Relaxed crystal structures

Mg4NiIn (Immm), relaxed in r2SCAN:
{"group": "Immm", "cell": {"a": 5.093, "b": 7.013, "c": 13.54}, "sites": [["Mg", "4g", 0, 0.2921, 0], ["Mg", "4i", 0, 0, 0.1686], ["Mg", "8l", 0, 0.252, 0.3742], ["Ni", "4e", 0.278, 0, 0], ["In", "4j", 0.5, 0, 0.3107]]}

Mg4NiIn (P4/mmm), relaxed in r2SCAN:
{"group": "P4/mmm", "cell": {"a": 3.134, "c": 11.932}, "sites": [["Ni", "1a", 0, 0, 0], ["Mg", "2h", 0.5, 0.5, 0.1217], ["Mg", "2g", 0, 0, 0.3119], ["In", "1d", 0.5, 0.5, 0.5]]}

LaMg4Ni (P-62m), relaxed in r2SCAN:
{"group": "P-62m", "cell": {"a": 10.389, "c": 4.364}, "sites": [["La", "3f", 0.4116, 0, 0], ["Mg", "3f", 0.753, 0, 0], ["Mg", "3g", 0.161, 0, 0.5], ["Mg", "6k", 0.7076, 0.1907, 0.5], ["Ni", "1a", 0, 0, 0], ["Ni", "2c", "1/3", "2/3", 0]]}
